Relaxed surfaces of CaCuN (P42/mmc)

Miller indices refer to the conventional cell with roughly a = 3.7 Å, c = 6.7 Å. A slab's termination, or an adsorbate's site, needn't be the most stable one. Unless it was free, the lattice is the bulk crystal's, which may come from another functional.

A (001) slab with O added as an adsorbate (8 Ca, 8 Cu, 8 N and 1 O atoms), relaxed in RPBE with the first 19 atoms held:
25
Lattice="5.2821 0 0 0 5.2821 0 0 0 28.813" pbc="T T F"
Ca 0 0 6.54
Cu 2.641 0 7.872
Cu 0 2.641 7.872
N 1.201 1.201 8.086
N 4.081 4.081 8.086
Ca 2.641 2.641 9.544
Ca 0 0 9.82
N 3.939 1.343 11.417
N 1.343 3.939 11.417
Cu 2.641 0 11.462
Cu 0 2.641 11.462
Ca 2.641 2.641 13.102
Ca 0 0 13.211
Cu 2.641 0 14.85
N 1.298 1.298 14.896
Cu 0 2.641 14.85
N 3.984 3.984 14.896
Ca 2.641 2.641 16.493
Ca 0 0 16.769
N 1.397 3.835 18.098
N 3.845 1.438 18.192
Cu 5.259 2.645 18.296
Cu 2.681 5.241 18.597
Ca 2.6 2.682 20.018
O 2.828 4.82 20.4

A (001) slab with O added as an adsorbate (8 Ca, 8 Cu, 8 N and 1 O atoms), relaxed in RPBE with the first 19 atoms held:
25
Lattice="5.2821 0 0 0 5.2821 0 0 0 28.813" pbc="T T F"
Ca 0 0 6.54
Cu 2.641 0 7.872
Cu 0 2.641 7.872
N 1.201 1.201 8.086
N 4.081 4.081 8.086
Ca 2.641 2.641 9.544
Ca 0 0 9.82
N 3.939 1.343 11.417
N 1.343 3.939 11.417
Cu 2.641 0 11.462
Cu 0 2.641 11.462
Ca 2.641 2.641 13.102
Ca 0 0 13.211
Cu 2.641 0 14.85
N 1.298 1.298 14.896
Cu 0 2.641 14.85
N 3.984 3.984 14.896
Ca 2.641 2.641 16.493
Ca 0 0 16.769
N 3.828 1.426 18.149
N 1.454 3.856 18.149
Cu 2.641 0 18.311
Cu 0 2.641 18.584
Ca 2.641 2.641 20.013
O 0 2.641 20.427

A (001) slab with CO added as an adsorbate (1 C, 8 Ca, 8 Cu, 8 N and 1 O atoms), relaxed in RPBE with the first 19 atoms held:
26
Lattice="5.2821 0 0 0 5.2821 0 0 0 28.813" pbc="T T F"
Ca 0 0 6.54
Cu 2.641 0 7.872
Cu 0 2.641 7.872
N 1.201 1.201 8.086
N 4.081 4.081 8.086
Ca 2.641 2.641 9.544
Ca 0 0 9.82
N 3.939 1.343 11.417
N 1.343 3.939 11.417
Cu 2.641 0 11.462
Cu 0 2.641 11.462
Ca 2.641 2.641 13.102
Ca 0 0 13.211
Cu 2.641 0 14.85
N 1.298 1.298 14.896
Cu 0 2.641 14.85
N 3.984 3.984 14.896
Ca 2.641 2.641 16.493
Ca 0 0 16.769
Cu 5.258 2.614 18.019
N 3.885 1.441 18.184
N 1.307 3.902 18.181
Cu 3.164 0.008 19.067
C 1.844 3.962 19.391
Ca 3.785 2.598 20.294
O 1.484 3.233 20.441

A (001) slab with CO added as an adsorbate (1 C, 8 Ca, 8 Cu, 8 N and 1 O atoms), relaxed in RPBE with the first 19 atoms held:
26
Lattice="5.2821 0 0 0 5.2821 0 0 0 28.813" pbc="T T F"
Ca 0 0 6.54
Cu 2.641 0 7.872
Cu 0 2.641 7.872
N 1.201 1.201 8.086
N 4.081 4.081 8.086
Ca 2.641 2.641 9.544
Ca 0 0 9.82
N 3.939 1.343 11.417
N 1.343 3.939 11.417
Cu 2.641 0 11.462
Cu 0 2.641 11.462
Ca 2.641 2.641 13.102
Ca 0 0 13.211
Cu 2.641 0 14.85
N 1.298 1.298 14.896
Cu 0 2.641 14.85
N 3.984 3.984 14.896
Ca 2.641 2.641 16.493
Ca 0 0 16.769
N 3.73 1.347 18.154
Cu 2.8 5.069 18.161
N 1.43 3.777 18.303
Cu 4.64 2.665 19.055
C 0.697 3.989 19.423
Ca 1.999 1.717 19.92
O 0.981 4.914 20.302

A (001) slab (8 Ca, 8 Cu and 8 N atoms), relaxed in RPBE with the first 19 atoms held:
24
Lattice="5.2821 0 0 0 5.2821 0 0 0 28.813" pbc="T T F"
Ca 0 0 6.54
Cu 2.641 0 7.872
Cu 0 2.641 7.872
N 1.201 1.201 8.086
N 4.081 4.081 8.086
Ca 2.641 2.641 9.544
Ca 0 0 9.82
N 3.939 1.343 11.417
N 1.343 3.939 11.417
Cu 2.641 0 11.462
Cu 0 2.641 11.462
Ca 2.641 2.641 13.102
Ca 0 0 13.211
Cu 2.641 0 14.85
N 1.298 1.298 14.896
Cu 0 2.641 14.85
N 3.984 3.984 14.896
Ca 2.641 2.641 16.493
Ca 0 0 16.769
N 3.857 1.447 18.226
N 1.453 3.852 18.23
Cu 2.65 0.012 18.446
Cu 0.019 2.645 18.445
Ca 2.668 2.658 19.772

A (101) slab (12 Ca, 12 Cu and 12 N atoms), relaxed in RPBE:
36
Lattice="3.735 0 0 0 15.6859 0 0 0 24.8729" pbc="T T F"
Cu 1.868 15.326 7.892
Ca 0 12.384 8.352
Ca 0 4.579 8.518
Cu 1.868 1.988 8.897
N 1.868 13.779 8.942
Cu 1.868 10.037 9.06
N 0 2.178 9.198
N 1.868 5.948 9.204
N 0 10.103 9.206
Ca 0 7.581 9.834
Ca 0 15.469 10.029
Cu 1.868 13.08 10.717
Cu 1.868 5.138 10.875
Ca 0 2.792 11.635
Ca 0 10.606 11.599
N 1.868 12.198 12.344
N 0 0.364 12.436
Cu 1.868 0.364 12.436
N 0 8.207 12.436
Cu 1.868 8.207 12.436
N 1.868 4.216 12.529
Ca 0 13.622 13.238
Ca 0 5.808 13.273
Cu 1.868 11.276 13.998
Cu 1.868 3.334 14.156
Ca 0 0.945 14.844
Ca 0 8.833 15.039
N 0 6.311 15.667
N 1.868 10.466 15.669
N 0 14.236 15.675
Cu 1.868 6.377 15.813
N 1.868 2.635 15.931
Cu 1.868 14.426 15.976
Ca 0 11.835 16.355
Ca 0 4.03 16.52
Cu 1.868 1.088 16.981

A (101) slab with O added as an adsorbate (24 Ca, 24 Cu, 24 N and 1 O atoms), relaxed in RPBE with the first 46 atoms held:
73
Lattice="7.47 0 0 0 15.6859 0 0 0 24.8729" pbc="T T F"
Cu 1.868 15.326 6.642
Cu 5.603 15.326 6.642
Ca 0 12.384 7.102
Ca 3.735 12.384 7.102
Ca 0 4.579 7.268
Ca 3.735 4.579 7.268
Cu 1.868 1.988 7.647
Cu 5.603 1.988 7.647
N 1.868 13.779 7.692
N 5.603 13.779 7.692
Cu 1.868 10.037 7.81
Cu 5.603 10.037 7.81
N 0 2.178 7.948
N 3.735 2.178 7.948
N 1.868 5.948 7.954
N 5.603 5.948 7.954
N 0 10.103 7.956
N 3.735 10.103 7.956
Ca 0 7.581 8.584
Ca 3.735 7.581 8.584
Ca 0 15.469 8.779
Ca 3.735 15.469 8.779
Cu 1.868 13.08 9.467
Cu 5.603 13.08 9.467
Cu 1.868 5.138 9.625
Cu 5.603 5.138 9.625
Ca 0 10.606 10.349
Ca 3.735 10.606 10.349
Ca 0 2.792 10.385
Ca 3.735 2.792 10.385
N 1.868 12.198 11.094
N 5.603 12.198 11.094
N 0 0.364 11.186
Cu 1.868 0.364 11.186
N 3.735 0.364 11.186
Cu 5.603 0.364 11.186
N 0 8.207 11.186
Cu 1.868 8.207 11.186
N 3.735 8.207 11.186
Cu 5.603 8.207 11.186
N 1.868 4.216 11.279
N 5.603 4.216 11.279
Ca 0 5.808 12.023
Ca 3.735 5.808 12.023
Ca 0 13.622 11.988
Ca 3.735 13.622 11.988
Cu 1.868 11.274 12.744
Cu 5.603 11.266 12.739
Cu 1.868 3.323 12.876
Cu 5.603 3.402 12.991
Ca 0.019 0.894 13.655
Ca 3.716 0.894 13.655
Ca 3.736 8.875 13.782
Ca 7.469 8.875 13.782
N 1.868 2.135 14.256
N -0.001 6.42 14.416
N 3.736 6.42 14.416
N 1.868 10.466 14.412
N 5.603 10.47 14.412
N 3.747 14.161 14.402
N 7.458 14.161 14.402
Cu 5.603 6.43 14.482
Cu 1.868 6.455 14.464
Cu 1.868 14.276 14.608
Cu 5.603 14.424 14.732
N 5.603 2.813 14.797
Ca 3.738 11.838 15.125
Ca 7.467 11.838 15.125
Ca 0.073 4.192 15.522
Ca 3.662 4.192 15.522
Cu 5.603 1.203 15.711
Cu 1.868 2.075 16.097
O 1.868 3.774 16.841

A (101) slab with O added as an adsorbate (24 Ca, 24 Cu, 24 N and 1 O atoms), relaxed in RPBE with the first 46 atoms held:
73
Lattice="7.47 0 0 0 15.6859 0 0 0 24.8729" pbc="T T F"
Cu 1.868 15.326 6.642
Cu 5.603 15.326 6.642
Ca 0 12.384 7.102
Ca 3.735 12.384 7.102
Ca 0 4.579 7.268
Ca 3.735 4.579 7.268
Cu 1.868 1.988 7.647
Cu 5.603 1.988 7.647
N 1.868 13.779 7.692
N 5.603 13.779 7.692
Cu 1.868 10.037 7.81
Cu 5.603 10.037 7.81
N 0 2.178 7.948
N 3.735 2.178 7.948
N 1.868 5.948 7.954
N 5.603 5.948 7.954
N 0 10.103 7.956
N 3.735 10.103 7.956
Ca 0 7.581 8.584
Ca 3.735 7.581 8.584
Ca 0 15.469 8.779
Ca 3.735 15.469 8.779
Cu 1.868 13.08 9.467
Cu 5.603 13.08 9.467
Cu 1.868 5.138 9.625
Cu 5.603 5.138 9.625
Ca 0 10.606 10.349
Ca 3.735 10.606 10.349
Ca 0 2.792 10.385
Ca 3.735 2.792 10.385
N 1.868 12.198 11.094
N 5.603 12.198 11.094
N 0 0.364 11.186
Cu 1.868 0.364 11.186
N 3.735 0.364 11.186
Cu 5.603 0.364 11.186
N 0 8.207 11.186
Cu 1.868 8.207 11.186
N 3.735 8.207 11.186
Cu 5.603 8.207 11.186
N 1.868 4.216 11.279
N 5.603 4.216 11.279
Ca 0 5.808 12.023
Ca 3.735 5.808 12.023
Ca 0 13.622 11.988
Ca 3.735 13.622 11.988
Cu 1.874 11.274 12.746
Cu 5.596 11.274 12.746
Cu 1.871 3.301 12.888
Cu 5.599 3.301 12.888
Ca 0 8.901 13.713
Ca 3.735 0.823 13.833
Ca 3.735 8.848 13.757
Ca 0 0.94 13.877
N 3.735 6.344 14.374
N 1.874 10.435 14.408
N 5.596 10.435 14.408
N 0 14.123 14.407
N 3.735 14.055 14.412
N 2.044 2.305 14.451
N 5.426 2.305 14.451
Cu 1.878 6.454 14.542
Cu 5.592 6.454 14.542
N 0 6.614 14.461
Cu 1.866 14.122 14.497
Cu 5.604 14.122 14.497
Ca 3.735 3.997 15.107
Ca 0 11.782 15.123
Ca 3.735 11.761 15.146
Cu 1.192 2.987 15.915
Cu 6.278 2.987 15.915
Ca 0 5.711 16.63
O 0 3.667 17.209

A (101) slab (24 Ca, 24 Cu and 24 N atoms), relaxed in RPBE with the first 46 atoms held:
72
Lattice="7.47 0 0 0 15.6859 0 0 0 24.8729" pbc="T T F"
Cu 1.868 15.326 6.642
Cu 5.603 15.326 6.642
Ca 0 12.384 7.102
Ca 3.735 12.384 7.102
Ca 0 4.579 7.268
Ca 3.735 4.579 7.268
Cu 1.868 1.988 7.647
Cu 5.603 1.988 7.647
N 1.868 13.779 7.692
N 5.603 13.779 7.692
Cu 1.868 10.037 7.81
Cu 5.603 10.037 7.81
N 0 2.178 7.948
N 3.735 2.178 7.948
N 1.868 5.948 7.954
N 5.603 5.948 7.954
N 0 10.103 7.956
N 3.735 10.103 7.956
Ca 0 7.581 8.584
Ca 3.735 7.581 8.584
Ca 0 15.469 8.779
Ca 3.735 15.469 8.779
Cu 1.868 13.08 9.467
Cu 5.603 13.08 9.467
Cu 1.868 5.138 9.625
Cu 5.603 5.138 9.625
Ca 0 10.606 10.349
Ca 3.735 10.606 10.349
Ca 0 2.792 10.385
Ca 3.735 2.792 10.385
N 1.868 12.198 11.094
N 5.603 12.198 11.094
N 0 0.364 11.186
Cu 1.868 0.364 11.186
N 3.735 0.364 11.186
Cu 5.603 0.364 11.186
N 0 8.207 11.186
Cu 1.868 8.207 11.186
N 3.735 8.207 11.186
Cu 5.603 8.207 11.186
N 1.868 4.216 11.279
N 5.603 4.216 11.279
Ca 0 5.808 12.023
Ca 3.735 5.808 12.023
Ca 0 13.622 11.988
Ca 3.735 13.622 11.988
Cu 1.868 11.274 12.747
Cu 5.603 11.274 12.747
Cu 1.868 3.337 12.908
Cu 5.603 3.333 12.905
Ca 0 0.944 13.596
Ca 3.735 0.944 13.596
Ca 0 8.832 13.789
Ca 3.735 8.832 13.789
N 0 6.312 14.418
N 3.735 6.312 14.418
N 1.868 10.465 14.419
N 5.603 10.465 14.419
N 0 14.234 14.423
N 3.735 14.234 14.423
Cu 1.868 6.37 14.567
Cu 5.603 6.371 14.566
N 1.868 2.632 14.679
N 5.603 2.631 14.678
Cu 1.868 14.426 14.726
Cu 5.603 14.425 14.728
Ca 0 11.837 15.104
Ca 3.735 11.837 15.104
Ca -0.001 4.026 15.272
Ca 3.736 4.026 15.272
Cu 1.868 1.089 15.738
Cu 5.603 1.09 15.739

A (101) slab with CO added as an adsorbate (1 C, 24 Ca, 24 Cu, 24 N and 1 O atoms), relaxed in RPBE with the first 46 atoms held:
74
Lattice="7.47 0 0 0 15.6859 0 0 0 24.8729" pbc="T T F"
Cu 1.868 15.326 6.642
Cu 5.603 15.326 6.642
Ca 0 12.384 7.102
Ca 3.735 12.384 7.102
Ca 0 4.579 7.268
Ca 3.735 4.579 7.268
Cu 1.868 1.988 7.647
Cu 5.603 1.988 7.647
N 1.868 13.779 7.692
N 5.603 13.779 7.692
Cu 1.868 10.037 7.81
Cu 5.603 10.037 7.81
N 0 2.178 7.948
N 3.735 2.178 7.948
N 1.868 5.948 7.954
N 5.603 5.948 7.954
N 0 10.103 7.956
N 3.735 10.103 7.956
Ca 0 7.581 8.584
Ca 3.735 7.581 8.584
Ca 0 15.469 8.779
Ca 3.735 15.469 8.779
Cu 1.868 13.08 9.467
Cu 5.603 13.08 9.467
Cu 1.868 5.138 9.625
Cu 5.603 5.138 9.625
Ca 0 10.606 10.349
Ca 3.735 10.606 10.349
Ca 0 2.792 10.385
Ca 3.735 2.792 10.385
N 1.868 12.198 11.094
N 5.603 12.198 11.094
N 0 0.364 11.186
Cu 1.868 0.364 11.186
N 3.735 0.364 11.186
Cu 5.603 0.364 11.186
N 0 8.207 11.186
Cu 1.868 8.207 11.186
N 3.735 8.207 11.186
Cu 5.603 8.207 11.186
N 1.868 4.216 11.279
N 5.603 4.216 11.279
Ca 0 5.808 12.023
Ca 3.735 5.808 12.023
Ca 0 13.622 11.988
Ca 3.735 13.622 11.988
Cu 5.619 11.265 12.739
Cu 1.812 11.286 12.755
Cu 1.852 3.365 12.919
Cu 5.618 3.375 12.919
Ca 0.005 1.068 13.469
Ca 3.737 1.001 13.734
Ca 3.718 8.804 13.762
Ca 7.454 8.81 13.763
N 3.753 14.159 14.291
N 3.729 6.32 14.392
N 7.464 6.328 14.393
N 5.578 10.443 14.405
N 1.807 10.464 14.423
Cu 1.864 6.387 14.591
Cu 5.594 6.385 14.591
Cu 1.996 14.412 14.61
N 1.941 2.595 14.67
N 5.514 2.61 14.662
N 0.152 14.277 14.748
Ca 3.704 11.782 15.077
Ca 0.003 4.091 15.228
Ca 7.403 11.768 15.154
Ca 3.725 4.069 15.296
Cu 5.121 14.494 15.437
Cu 1.35 1.255 15.83
C 6.945 14.779 15.772
Cu 6.097 1.331 15.871
O 0.003 0.03 16.644

A (101) slab with CO added as an adsorbate (1 C, 24 Ca, 24 Cu, 24 N and 1 O atoms), relaxed in RPBE with the first 46 atoms held:
74
Lattice="7.47 0 0 0 15.6859 0 0 0 24.8729" pbc="T T F"
Cu 1.868 15.326 6.642
Cu 5.603 15.326 6.642
Ca 0 12.384 7.102
Ca 3.735 12.384 7.102
Ca 0 4.579 7.268
Ca 3.735 4.579 7.268
Cu 1.868 1.988 7.647
Cu 5.603 1.988 7.647
N 1.868 13.779 7.692
N 5.603 13.779 7.692
Cu 1.868 10.037 7.81
Cu 5.603 10.037 7.81
N 0 2.178 7.948
N 3.735 2.178 7.948
N 1.868 5.948 7.954
N 5.603 5.948 7.954
N 0 10.103 7.956
N 3.735 10.103 7.956
Ca 0 7.581 8.584
Ca 3.735 7.581 8.584
Ca 0 15.469 8.779
Ca 3.735 15.469 8.779
Cu 1.868 13.08 9.467
Cu 5.603 13.08 9.467
Cu 1.868 5.138 9.625
Cu 5.603 5.138 9.625
Ca 0 10.606 10.349
Ca 3.735 10.606 10.349
Ca 0 2.792 10.385
Ca 3.735 2.792 10.385
N 1.868 12.198 11.094
N 5.603 12.198 11.094
N 0 0.364 11.186
Cu 1.868 0.364 11.186
N 3.735 0.364 11.186
Cu 5.603 0.364 11.186
N 0 8.207 11.186
Cu 1.868 8.207 11.186
N 3.735 8.207 11.186
Cu 5.603 8.207 11.186
N 1.868 4.216 11.279
N 5.603 4.216 11.279
Ca 0 5.808 12.023
Ca 3.735 5.808 12.023
Ca 0 13.622 11.988
Ca 3.735 13.622 11.988
Cu 1.826 11.331 12.789
Cu 5.642 11.332 12.79
Cu 1.878 3.366 12.929
Cu 5.596 3.364 12.931
Ca 0.003 1.117 13.391
Ca 3.736 1.011 13.74
Ca 0 8.844 13.789
Ca 3.735 8.828 13.783
N 0.002 6.306 14.404
N 3.737 6.309 14.402
N 3.728 14.171 14.356
N 1.842 10.515 14.463
N 5.624 10.516 14.463
Cu 1.927 14.417 14.478
Cu 5.53 14.415 14.472
Cu 1.87 6.367 14.588
Cu 5.604 6.368 14.588
N 7.464 14.44 14.635
N 1.94 2.543 14.681
N 5.548 2.529 14.681
Ca 3.731 11.835 15.13
Ca 0.003 4.032 15.241
Ca 3.743 4.026 15.289
Ca 7.468 11.816 15.286
Cu 1.221 1.13 15.781
Cu 6.266 1.098 15.775
C 7.427 14.968 15.963
O 7.443 14.205 16.967

A (101) slab (24 Ca, 24 Cu and 24 N atoms), relaxed in RPBE with the first 46 atoms held:
72
Lattice="7.47 0 0 0 15.6859 0 0 0 24.8729" pbc="T T F"
Cu 1.868 15.326 6.642
Cu 5.603 15.326 6.642
Ca 0 12.384 7.102
Ca 3.735 12.384 7.102
Ca 0 4.579 7.268
Ca 3.735 4.579 7.268
Cu 1.868 1.988 7.647
Cu 5.603 1.988 7.647
N 1.868 13.779 7.692
N 5.603 13.779 7.692
Cu 1.868 10.037 7.81
Cu 5.603 10.037 7.81
N 0 2.178 7.948
N 3.735 2.178 7.948
N 1.868 5.948 7.954
N 5.603 5.948 7.954
N 0 10.103 7.956
N 3.735 10.103 7.956
Ca 0 7.581 8.584
Ca 3.735 7.581 8.584
Ca 0 15.469 8.779
Ca 3.735 15.469 8.779
Cu 1.868 13.08 9.467
Cu 5.603 13.08 9.467
Cu 1.868 5.138 9.625
Cu 5.603 5.138 9.625
Ca 0 10.606 10.349
Ca 3.735 10.606 10.349
Ca 0 2.792 10.385
Ca 3.735 2.792 10.385
N 1.868 12.198 11.094
N 5.603 12.198 11.094
N 0 0.364 11.186
Cu 1.868 0.364 11.186
N 3.735 0.364 11.186
Cu 5.603 0.364 11.186
N 0 8.207 11.186
Cu 1.868 8.207 11.186
N 3.735 8.207 11.186
Cu 5.603 8.207 11.186
N 1.868 4.216 11.279
N 5.603 4.216 11.279
Ca 0 5.808 12.023
Ca 3.735 5.808 12.023
Ca 0 13.622 11.988
Ca 3.735 13.622 11.988
Cu 1.87 11.264 12.74
Cu 5.6 11.263 12.74
Cu 5.623 3.349 12.916
Cu 1.849 3.352 12.917
Ca 0 0.887 13.691
Ca 3.735 8.849 13.779
Ca 0.001 8.852 13.772
Ca 3.735 0.916 13.864
N 3.737 6.328 14.428
N 0.001 6.405 14.404
N 1.871 10.436 14.404
N 5.6 10.435 14.404
N 3.732 14.137 14.414
N 7.468 14.132 14.367
Cu 1.876 6.418 14.527
Cu 5.597 6.415 14.529
Cu 1.863 14.216 14.509
Cu 5.603 14.218 14.509
N 1.975 2.527 14.606
N 5.499 2.518 14.603
Ca 0 11.799 15.112
Ca 3.735 11.797 15.121
Ca 0.005 4.142 15.172
Ca 3.738 4.018 15.294
Cu 1.224 1.783 16.188
Cu 6.247 1.801 16.199
